Relaxed structures: Fm-3m KCl(100) on R-3m RbSmSe2(0001)

5 cells of KCl(100) on 6 of RbSmSe2(0001), with [011] along [11-20]; the film is strained by +1.0% and −2.8% in the plane and +0.5% along its normal. The learned potential PET-MAD placed the film on the substrate, for up to three pairs of terminations. DFT then relaxed up to 6 Å on each side of the interface, with the rest of the substrate held and the rest of the film rigid, and the same atoms of each slab alone.

The interface (30 Cl, 30 K, 18 Rb, 36 Se and 18 Sm atoms), relaxed in r2SCAN+rVV10:
132
Lattice="-2.1445 3.7144 0 -19.3004 -11.1431 0 0 0 56" pbc="T T F"
Rb -17.178 -7.447 7.32
Rb -10.744 -3.732 7.32
Rb -4.311 -0.018 7.32
Se -19.304 -8.67 9.418
Se -17.155 -4.953 9.401
Se -12.871 -4.956 9.418
Se -10.721 -1.238 9.401
Se -6.437 -1.242 9.418
Se -4.288 2.476 9.401
Sm -19.323 -6.205 10.944
Sm -14.992 -6.182 10.915
Sm -12.889 -2.49 10.944
Sm -8.559 -2.468 10.915
Sm -6.456 1.224 10.944
Sm -2.125 1.246 10.915
Se -17.156 -7.429 12.465
Se -12.867 -7.429 12.465
Se -10.722 -3.714 12.465
Se -6.434 -3.714 12.465
Se -4.289 0 12.465
Se 0 0 12.465
Rb -19.3 -8.667 14.827
Rb -15.011 -8.667 14.827
Rb -12.867 -4.952 14.827
Rb -8.578 -4.952 14.827
Rb -6.433 -1.238 14.827
Rb -2.145 -1.238 14.827
Se -17.156 -9.905 17.19
Se -15.011 -6.191 17.19
Se -10.723 -6.191 17.19
Se -8.578 -2.476 17.19
Se -4.289 -2.476 17.19
Se -2.144 1.238 17.19
Sm -17.156 -7.429 18.782
Sm -12.867 -7.429 18.782
Sm -10.722 -3.714 18.782
Sm -6.434 -3.714 18.782
Sm -4.289 0 18.782
Sm 0 0 18.782
Se -19.3 -8.667 20.374
Se -15.011 -8.667 20.374
Se -12.867 -4.952 20.374
Se -8.578 -4.952 20.374
Se -6.433 -1.238 20.374
Se -2.145 -1.238 20.374
Rb -17.156 -9.905 22.736
Rb -15.011 -6.191 22.736
Rb -10.723 -6.191 22.736
Rb -8.578 -2.476 22.736
Rb -4.289 -2.476 22.736
Rb -2.144 1.238 22.736
Se -17.14 -7.418 25.12
Se -12.872 -7.428 25.114
Se -10.743 -3.723 25.107
Se -6.443 -3.72 25.064
Se -4.295 -0.003 25.087
Se -0.002 -0.001 25.072
Sm -19.34 -8.689 26.672
Sm -15.003 -8.661 26.696
Sm -12.882 -4.956 26.692
Sm -8.555 -4.936 26.672
Sm -6.458 -1.252 26.654
Sm -4.278 2.482 26.669
Se -17.185 -9.921 28.218
Se -8.559 -2.463 28.247
Se -6.468 1.216 28.229
Se -14.991 -6.182 28.35
Se -10.754 -6.2 28.283
Se -2.143 1.239 28.268
Rb -17.233 -7.471 30.262
Rb -10.68 -3.67 30.275
Rb -4.32 -0.023 30.251
K -14.074 -5.715 31.561
Cl -17.257 -5.049 32.73
Cl -13.262 -2.772 32.759
K -6.667 -1.435 32.831
Cl -5.628 1.662 32.925
Cl -9.637 -0.68 33.131
K -2.474 0.999 33.077
Cl -20.992 -7.217 33.25
K -18.063 -8.002 33.383
K -10.41 -3.607 33.476
K -17.136 -4.997 36.099
K -13.456 -2.874 36.133
Cl -6.514 -1.342 36.093
K -5.661 1.628 36.123
Cl -14.219 -5.79 36.237
Cl -2.65 0.891 36.187
Cl -18.046 -7.998 36.323
K -21.08 -7.273 36.301
K -9.498 -0.589 36.251
Cl -10.391 -3.581 36.367
K -18.086 -8.022 39.353
Cl -21.088 -7.279 39.353
K -14.226 -5.793 39.353
Cl -17.228 -5.05 39.353
K -10.365 -3.564 39.353
Cl -13.368 -2.822 39.353
K -6.505 -1.336 39.353
Cl -9.508 -0.593 39.353
K -2.645 0.893 39.353
Cl -5.647 1.636 39.353
Cl -18.086 -8.022 42.487
K -21.088 -7.279 42.487
Cl -14.226 -5.793 42.487
K -17.228 -5.05 42.487
Cl -10.365 -3.564 42.487
K -13.368 -2.822 42.487
Cl -6.505 -1.336 42.487
K -9.508 -0.593 42.487
Cl -2.645 0.893 42.487
K -5.647 1.636 42.487
K -18.075 -8.018 45.616
Cl -21.081 -7.277 45.617
K -14.215 -5.79 45.616
Cl -17.221 -5.048 45.617
K -10.355 -3.561 45.616
Cl -13.361 -2.819 45.617
K -6.495 -1.332 45.616
Cl -9.501 -0.591 45.617
K -2.635 0.896 45.616
Cl -5.641 1.638 45.617
Cl -18.083 -8.023 48.744
K -21.084 -7.279 48.718
Cl -14.222 -5.794 48.744
K -17.224 -5.051 48.718
Cl -10.362 -3.565 48.744
K -13.363 -2.822 48.718
Cl -6.502 -1.337 48.744
K -9.503 -0.593 48.718
Cl -2.642 0.892 48.744
K -5.643 1.635 48.718

The strained slab of Fm-3m KCl(100) alone (30 Cl and 30 K atoms), relaxed in r2SCAN+rVV10:
60
Lattice="-2.1445 3.7144 0 -19.3004 -11.1431 0 0 0 28.8" pbc="T T F"
K -18.089 -8.04 6.603
Cl -21.094 -7.298 6.58
K -14.234 -5.81 6.598
Cl -17.236 -5.065 6.581
K -10.376 -3.575 6.613
Cl -13.377 -2.844 6.576
K -6.513 -1.348 6.612
Cl -9.517 -0.608 6.585
K -2.653 0.876 6.607
Cl -5.657 1.62 6.581
Cl -18.103 -8.04 9.703
K -21.102 -7.298 9.701
Cl -14.242 -5.813 9.704
K -17.241 -5.07 9.701
Cl -10.383 -3.591 9.706
K -13.383 -2.849 9.699
Cl -6.521 -1.358 9.709
K -9.522 -0.619 9.707
Cl -2.661 0.873 9.706
K -5.66 1.615 9.701
K -18.109 -8.035 12.832
Cl -21.111 -7.292 12.832
K -14.249 -5.807 12.832
Cl -17.251 -5.064 12.832
K -10.389 -3.578 12.832
Cl -13.391 -2.835 12.832
K -6.528 -1.349 12.832
Cl -9.531 -0.607 12.832
K -2.668 0.879 12.832
Cl -5.671 1.622 12.832
Cl -18.109 -8.035 15.967
K -21.111 -7.292 15.967
Cl -14.249 -5.807 15.967
K -17.251 -5.064 15.967
Cl -10.389 -3.578 15.967
K -13.391 -2.835 15.967
Cl -6.528 -1.349 15.967
K -9.531 -0.607 15.967
Cl -2.668 0.879 15.967
K -5.671 1.622 15.967
K -18.099 -8.032 19.096
Cl -21.105 -7.29 19.097
K -14.239 -5.803 19.096
Cl -17.244 -5.062 19.097
K -10.378 -3.575 19.096
Cl -13.384 -2.833 19.097
K -6.518 -1.346 19.096
Cl -9.524 -0.604 19.097
K -2.658 0.883 19.096
Cl -5.664 1.624 19.097
Cl -18.106 -8.036 22.224
K -21.107 -7.293 22.197
Cl -14.246 -5.807 22.224
K -17.247 -5.064 22.197
Cl -10.386 -3.579 22.224
K -13.387 -2.836 22.197
Cl -6.526 -1.35 22.224
K -9.527 -0.607 22.197
Cl -2.666 0.878 22.224
K -5.666 1.622 22.197
